Relaxed structures from a DFT study of these cases:
- bis(tert-butylimido)bis(dimethylamido)molybdenum adsorbed on bare Ru(0001)
- the reaction Mo(NtBu)2(NMe2)2 → Mo(NtBu)2(NMe2)* + NMe2* (Mo(NtBu)2(NMe2)2 = bis(tert-butylimido)bis(dimethylamido)molybdenum) on bare Ru(0001)
- the reaction Mo(NtBu)2(NMe2)2 → C12H29MoN4* + H* (by C-H scission; Mo(NtBu)2(NMe2)2 = bis(tert-butylimido)bis(dimethylamido)molybdenum) on bare Ru(0001)
- the reaction Mo(NtBu)2(NMe2)2 → Mo(NtBu)(NMe2)2* + NtBu* (Mo(NtBu)2(NMe2)2 = bis(tert-butylimido)bis(dimethylamido)molybdenum) on bare Ru(0001)

They can include metastable forms and reference structures, such as a clean host or a free molecule. Learned potentials proposed many of the starting structures, and made any amorphous part.

A slab (C12H30MoN4Ru100), relaxed in r2SCAN+rVV10 with the first 50 atoms held:
147
Lattice="13.485 0 0 -6.7425 11.6784 0 0 0 30" pbc="T T F"
Ru 0 1.557 6
Ru 2.697 1.557 6
Ru 5.394 1.557 6
Ru 8.091 1.557 6
Ru 10.788 1.557 6
Ru -1.348 3.893 6
Ru 1.348 3.893 6
Ru 4.045 3.893 6
Ru 6.742 3.893 6
Ru 9.44 3.893 6
Ru -2.697 6.228 6
Ru 0 6.228 6
Ru 2.697 6.228 6
Ru 5.394 6.228 6
Ru 8.091 6.228 6
Ru -4.045 8.564 6
Ru -1.348 8.564 6
Ru 1.348 8.564 6
Ru 4.045 8.564 6
Ru 6.742 8.564 6
Ru -5.394 10.9 6
Ru -2.697 10.9 6
Ru 0 10.9 6
Ru 2.697 10.9 6
Ru 5.394 10.9 6
Ru 1.348 0.779 8.126
Ru 4.045 0.779 8.126
Ru 6.742 0.779 8.126
Ru 9.44 0.779 8.126
Ru 12.136 0.779 8.126
Ru 0 3.114 8.126
Ru 2.697 3.114 8.126
Ru 5.394 3.114 8.126
Ru 8.091 3.114 8.126
Ru 10.788 3.114 8.126
Ru -1.348 5.45 8.126
Ru 1.348 5.45 8.126
Ru 4.045 5.45 8.126
Ru 6.742 5.45 8.126
Ru 9.44 5.45 8.126
Ru -2.697 7.786 8.126
Ru 0 7.786 8.126
Ru 2.697 7.786 8.126
Ru 5.394 7.786 8.126
Ru 8.091 7.786 8.126
Ru -4.045 10.121 8.126
Ru -1.348 10.121 8.126
Ru 1.348 10.121 8.126
Ru 4.045 10.121 8.126
Ru 6.742 10.121 8.126
Ru 2.679 1.572 10.247
Ru -1.356 3.889 10.25
Ru 4.057 3.884 10.24
Ru 2.703 6.23 10.24
Ru 5.395 6.216 10.24
Ru 8.09 6.228 10.243
Ru 1.346 8.552 10.25
Ru 4.032 8.571 10.241
Ru -5.395 10.904 10.246
Ru -2.707 10.896 10.241
Ru -0.001 10.905 10.247
Ru 2.715 10.917 10.2
Ru 5.399 10.897 10.245
Ru -0.008 1.557 10.252
Ru 5.412 1.554 10.271
Ru 8.085 1.552 10.256
Ru 10.786 1.567 10.253
Ru 1.35 3.893 10.253
Ru 6.739 3.887 10.252
Ru 9.438 3.893 10.254
Ru -2.7 6.229 10.258
Ru -0.002 6.242 10.268
Ru -4.048 8.566 10.258
Ru -1.342 8.569 10.287
Ru 6.756 8.57 10.255
Ru 1.31 0.796 12.29
Ru 3.999 0.811 12.286
Ru 9.447 0.785 12.296
Ru 12.126 0.766 12.299
Ru -0.009 3.098 12.293
Ru 2.669 3.131 12.28
Ru 8.093 3.118 12.304
Ru 10.774 3.098 12.302
Ru 5.405 3.151 12.301
Ru -1.363 5.418 12.304
Ru 1.32 5.421 12.285
Ru 6.765 5.428 12.294
Ru 9.398 5.432 12.294
Ru -2.74 7.786 12.318
Ru 5.43 7.808 12.27
Ru 8.09 7.789 12.294
Ru -4.073 10.112 12.282
Ru 1.441 10.073 12.286
Ru 4.058 10.144 12.283
Ru 6.752 10.138 12.301
Ru 6.727 0.719 12.405
Ru 4.051 5.471 12.354
Ru 2.765 7.724 12.368
Ru -1.409 10.199 12.388
Ru -0.048 7.768 12.461
N 3.484 6.6 14.058
H 3.866 1.435 14.179
N -0.707 11.296 14.189
H 5.324 7.706 14.338
H 1.735 5.421 14.389
H -1.652 5.526 14.372
H -3.006 7.374 14.356
Mo 0.525 9.76 14.413
N -0.205 8.017 14.519
H 6.122 2.289 14.739
H -3.396 11.44 14.729
H 9.027 0.501 14.774
C 2.504 5.985 14.946
C 4.515 7.197 14.903
C 3.921 0.654 14.986
H -2.618 8.93 15.148
C 5.365 0.332 15.324
H -0.126 5.409 15.307
C -1.126 5.834 15.3
C -2.558 7.849 15.259
H 3.713 11.298 15.344
H 5.013 6.429 15.509
H 1.984 6.744 15.542
C -1.126 7.352 15.467
C 6.125 1.629 15.615
H 2.989 5.255 15.609
H 4.081 7.964 15.556
C 2.668 11.546 15.582
N 1.865 10.347 15.738
H 3.413 1.16 15.813
H 7.165 1.42 15.867
H -1.712 5.372 16.099
H -3.216 7.528 16.072
H 9.398 0.46 16.508
H 5.66 2.158 16.451
H -1.936 10.244 16.472
C -1.378 11.17 16.605
C -0.669 7.636 16.906
C 2.242 9.643 16.947
H -0.357 10.939 16.917
H 1.794 8.653 16.987
H 3.333 9.529 17.001
H 0.286 7.144 17.099
H -0.558 8.702 17.096
H 4.885 0.053 17.41
H -1.398 7.237 17.615
H 1.932 10.203 17.842

A slab (C12H30MoN4Ru100), relaxed in r2SCAN+rVV10 with the first 50 atoms held:
147
Lattice="13.485 0 0 -6.7425 11.6784 0 0 0 30" pbc="T T F"
Ru 0 1.557 6
Ru 2.697 1.557 6
Ru 5.394 1.557 6
Ru 8.091 1.557 6
Ru 10.788 1.557 6
Ru -1.348 3.893 6
Ru 1.348 3.893 6
Ru 4.045 3.893 6
Ru 6.742 3.893 6
Ru 9.44 3.893 6
Ru -2.697 6.228 6
Ru 0 6.228 6
Ru 2.697 6.228 6
Ru 5.394 6.228 6
Ru 8.091 6.228 6
Ru -4.045 8.564 6
Ru -1.348 8.564 6
Ru 1.348 8.564 6
Ru 4.045 8.564 6
Ru 6.742 8.564 6
Ru -5.394 10.9 6
Ru -2.697 10.9 6
Ru 0 10.9 6
Ru 2.697 10.9 6
Ru 5.394 10.9 6
Ru 1.348 0.779 8.126
Ru 4.045 0.779 8.126
Ru 6.742 0.779 8.126
Ru 9.44 0.779 8.126
Ru 12.136 0.779 8.126
Ru 0 3.114 8.126
Ru 2.697 3.114 8.126
Ru 5.394 3.114 8.126
Ru 8.091 3.114 8.126
Ru 10.788 3.114 8.126
Ru -1.348 5.45 8.126
Ru 1.348 5.45 8.126
Ru 4.045 5.45 8.126
Ru 6.742 5.45 8.126
Ru 9.44 5.45 8.126
Ru -2.697 7.786 8.126
Ru 0 7.786 8.126
Ru 2.697 7.786 8.126
Ru 5.394 7.786 8.126
Ru 8.091 7.786 8.126
Ru -4.045 10.121 8.126
Ru -1.348 10.121 8.126
Ru 1.348 10.121 8.126
Ru 4.045 10.121 8.126
Ru 6.742 10.121 8.126
Ru 0.001 1.563 10.23
Ru 1.348 3.895 10.248
Ru 4.045 3.893 10.246
Ru -2.695 6.234 10.248
Ru -0.002 6.227 10.246
Ru 8.094 6.224 10.237
Ru -4.045 8.562 10.246
Ru -1.353 8.56 10.247
Ru 1.349 8.562 10.249
Ru 4.039 8.556 10.247
Ru -5.395 10.905 10.249
Ru -2.69 10.9 10.235
Ru 5.393 10.913 10.228
Ru 2.694 1.556 10.253
Ru 5.402 1.561 10.261
Ru 8.074 1.566 10.272
Ru 10.78 1.551 10.268
Ru -1.346 3.892 10.251
Ru 6.74 3.884 10.255
Ru 9.43 3.881 10.251
Ru 2.692 6.228 10.251
Ru 5.39 6.238 10.254
Ru 6.739 8.565 10.251
Ru 0.003 10.914 10.254
Ru 2.686 10.912 10.271
Ru 1.358 0.799 12.294
Ru 3.995 0.778 12.288
Ru -0.003 3.107 12.296
Ru 2.69 3.119 12.296
Ru 5.346 3.132 12.289
Ru 10.836 3.134 12.286
Ru 1.344 5.444 12.3
Ru -1.338 5.454 12.293
Ru 4.032 5.451 12.294
Ru 6.711 5.491 12.284
Ru 9.473 5.477 12.276
Ru -2.687 7.783 12.3
Ru 0.001 7.772 12.291
Ru 2.689 7.771 12.298
Ru 5.377 7.764 12.293
Ru 8.096 7.776 12.313
Ru -4.033 10.121 12.312
Ru -1.366 10.084 12.272
Ru 1.339 10.07 12.288
Ru 4.072 10.12 12.315
Ru 6.77 10.112 12.293
Ru 6.655 0.732 12.446
Ru 12.133 0.727 12.356
Ru 9.459 0.782 12.384
Ru 8.079 3.226 12.425
H -5.382 9.336 13.391
H 4.48 10.232 14.131
C 4.967 11.292 14.162
N 9.639 0.838 14.431
N 6.433 0.37 14.549
N 8.144 3.695 14.517
H 6.952 5.451 14.57
H 0.885 10.29 14.644
H 10.255 3.788 14.745
H 9.433 5.371 14.691
H 5.916 11.034 14.655
H 4.329 0.287 14.758
Mo 8.033 1.651 14.819
H 6.055 3.933 14.825
H -0.873 10.012 14.753
H 5.025 1.905 14.947
H 11.927 2.2 15.019
C 6.998 4.441 15.036
C -0.054 10.692 15.047
C 9.357 4.325 15.051
C 10.809 0.349 15.168
C 5.189 0.849 15.164
C 11.568 1.518 15.796
H 3.061 10.22 15.823
H 9.314 4.355 16.148
H 7.099 4.592 16.117
H 0.018 10.695 16.142
H 5.221 0.697 16.25
H 12.437 1.146 16.344
C 3.616 11.053 16.262
H 10.922 2.061 16.488
N 7.923 1.719 16.587
H 4.488 10.652 16.783
H 2.975 11.561 16.982
H 5.708 2.624 17.747
C 7.712 1.817 18.009
H 6.944 3.852 18.065
H 6.312 0.155 18.155
C 6.613 2.844 18.315
H 9.36 3.204 18.286
H 1.269 11.356 18.305
H 9.803 1.51 18.541
C 7.282 0.447 18.559
C 9.017 2.251 18.691
H 6.369 2.822 19.38
H 7.197 0.497 19.647
H 8.854 2.37 19.764

A slab (C12H30MoN4Ru100), relaxed in r2SCAN+rVV10 with the first 50 atoms held:
147
Lattice="13.485 0 0 -6.7425 11.6784 0 0 0 30" pbc="T T F"
Ru 0 1.557 6
Ru 2.697 1.557 6
Ru 5.394 1.557 6
Ru 8.091 1.557 6
Ru 10.788 1.557 6
Ru -1.348 3.893 6
Ru 1.348 3.893 6
Ru 4.045 3.893 6
Ru 6.742 3.893 6
Ru 9.44 3.893 6
Ru -2.697 6.228 6
Ru 0 6.228 6
Ru 2.697 6.228 6
Ru 5.394 6.228 6
Ru 8.091 6.228 6
Ru -4.045 8.564 6
Ru -1.348 8.564 6
Ru 1.348 8.564 6
Ru 4.045 8.564 6
Ru 6.742 8.564 6
Ru -5.394 10.9 6
Ru -2.697 10.9 6
Ru 0 10.9 6
Ru 2.697 10.9 6
Ru 5.394 10.9 6
Ru 1.348 0.779 8.126
Ru 4.045 0.779 8.126
Ru 6.742 0.779 8.126
Ru 9.44 0.779 8.126
Ru 12.136 0.779 8.126
Ru 0 3.114 8.126
Ru 2.697 3.114 8.126
Ru 5.394 3.114 8.126
Ru 8.091 3.114 8.126
Ru 10.788 3.114 8.126
Ru -1.348 5.45 8.126
Ru 1.348 5.45 8.126
Ru 4.045 5.45 8.126
Ru 6.742 5.45 8.126
Ru 9.44 5.45 8.126
Ru -2.697 7.786 8.126
Ru 0 7.786 8.126
Ru 2.697 7.786 8.126
Ru 5.394 7.786 8.126
Ru 8.091 7.786 8.126
Ru -4.045 10.121 8.126
Ru -1.348 10.121 8.126
Ru 1.348 10.121 8.126
Ru 4.045 10.121 8.126
Ru 6.742 10.121 8.126
Ru -0.011 1.566 10.244
Ru 2.7 1.559 10.246
Ru 8.096 1.561 10.238
Ru 1.348 3.896 10.243
Ru 4.05 3.896 10.244
Ru 6.746 3.894 10.248
Ru 9.437 3.892 10.248
Ru -2.7 6.218 10.246
Ru 5.397 6.228 10.245
Ru 8.094 6.229 10.247
Ru 1.348 8.57 10.244
Ru 6.749 8.564 10.248
Ru -2.694 10.897 10.237
Ru -0.007 10.887 10.247
Ru 2.692 10.89 10.241
Ru 5.399 10.904 10.242
Ru 5.392 1.559 10.251
Ru 10.785 1.56 10.252
Ru -1.355 3.884 10.25
Ru 0.003 6.246 10.26
Ru 2.689 6.243 10.26
Ru -4.047 8.569 10.263
Ru -1.337 8.578 10.293
Ru 4.036 8.566 10.261
Ru -5.391 10.894 10.255
Ru 1.289 0.811 12.284
Ru 6.798 0.804 12.292
Ru 9.43 0.773 12.298
Ru 12.132 0.774 12.302
Ru 4.037 0.859 12.346
Ru 0.014 3.098 12.287
Ru 2.703 3.118 12.289
Ru 5.39 3.097 12.301
Ru 8.08 3.106 12.301
Ru 10.774 3.095 12.298
Ru -1.366 5.416 12.295
Ru 1.357 5.406 12.285
Ru 4.063 5.412 12.286
Ru 6.758 5.441 12.297
Ru 9.416 5.452 12.298
Ru -2.732 7.73 12.297
Ru 5.437 7.782 12.289
Ru 8.102 7.806 12.306
Ru 6.755 10.128 12.293
Ru 4.062 10.165 12.287
Ru -0.079 7.739 12.433
Ru 2.808 7.745 12.447
Ru -4.107 10.116 12.372
Ru -1.375 10.157 12.404
Ru 1.334 10.151 12.377
N -2.805 11.01 13.626
H -1.437 5.184 14.39
Mo 1.415 8.888 14.444
N -0.003 7.679 14.495
H -2.662 7.364 14.638
N 3.137 7.722 14.57
H 5.259 7.868 14.597
H 4.395 9.43 14.727
H 8.243 0.348 14.882
H 0.265 5.039 14.934
H 3.96 5.801 14.879
H 2.188 5.864 14.91
H 2.41 1.191 14.98
C 4.365 8.379 15.023
H 4.112 1.667 15.101
C -2.952 11.188 15.1
C -0.719 5.423 15.205
C 3.089 6.399 15.199
H -3.931 9.237 15.23
H -5.025 10.609 15.288
H 5.863 0.005 15.399
C 3.369 0.942 15.442
H -1.197 9.953 15.446
C -0.727 6.914 15.527
C -2.179 7.366 15.628
C -4.047 10.247 15.615
C -1.59 10.927 15.738
C 1.908 11.644 15.82
H 9.697 0.294 15.891
N 1.813 10.196 15.871
H -1.095 4.851 16.058
H 4.459 8.312 16.116
H -2.253 8.36 16.056
H 3.134 6.489 16.295
H -2.744 6.672 16.255
H 3.264 1.03 16.528
H 8.097 0.415 16.657
H -4.032 10.219 16.709
H -1.66 10.973 16.828
H 0.96 6.762 16.898
C -0.061 7.145 16.886
H -0.05 8.211 17.123
H 2.275 8.628 17.213
C 2.222 9.717 17.181
H 3.213 10.114 17.441
H -0.623 6.63 17.668
H 1.519 10.045 17.959
